Crystal record: La2Pt8NiPd (P-6m2)

This crystal was modelled from LaPt4Ni (P6/mmm; itself a constructed crystal) by replacing 50% of the Ni by Pd in an ordered pattern.

Method
The geometry is from r2SCAN (our DFT code, 500 eV cutoff) under symmetry constraints. Values from the hybrid HSE06 (our DFT code), PBEsol (our DFT code) and the machine-learned potential PET-OMat-S follow a separate relaxation.

Computing times, on virtual CPUs of a shared AMD EPYC server
Method | k-points | One run
r2SCAN (our DFT code) | 7×7×4 | 86 s on 1 CPU
PBEsol (our DFT code) | 7×7×4 | 67 s on 1 CPU
LAK (VASP) | 7×7×4 | not given
r2SCAN-L (VASP) | 7×7×4 | not given
HSE06 (our DFT code) | 7×7×4 | 3 min on 12 CPUs
PET-OMat-S | n/a | under 1 s on 1 CPU
One run is the wall time to compute the 12-atom cell from scratch, at fixed geometry with those k-points, plus any analysis of its bands, orbitals and charges, which differs between methods.

The properties listed below are for a state with no moment on Ni. HSE06 tends to make a metal's bands too wide and its moments too large, so a GGA is often nearer to measurement. The density of states is a broadened average over interpolated bands, and can be 20% or more from the value at the Fermi level itself.

Structure
Hexagonal, P-6m2 (No. 187), with a = 5.396 Å, c = 8.657 Å
Pd 1c (1/3, 2/3, 0)
Ni 1e (2/3, 1/3, 0)
La 1a (0, 0, 0), 1b (0, 0, 1/2)
Pt 1d (1/3, 2/3, 1/2), 1f (2/3, 1/3, 1/2), 6n (0.5015, 0.0030, 0.244)

Properties
Property | r2SCAN | HSE06 | PBEsol | PET-OMat-S
Formation energy (eV/atom) | −0.772 | −0.800 | −0.687 | −0.732
Volume per atom (Å³) | 18.19 | 18.08 | 17.81 | 18.51
Bulk modulus (GPa) | 187 | 184 | 196 | 166
Density of states within 0.4 eV of E_F (states/eV per atom) | 0.69 | 0.55 | 0.73 | n/a
Shear modulus (GPa) | 74 | 75 | 81 | 72
Debye temperature from elasticity (K) | 280 | 280 | 291 | 276

It has no band gap in r2SCAN, and the states at the Fermi level are mainly Pt d. It has none in HSE06 either.

Stability
At 0 K, PBEsol finds no imaginary vibration at the zone centre. Its r2SCAN energy of mixing from LaPt4Ni and LaPt4Pd in the P6/mmm structure is +18 meV/atom.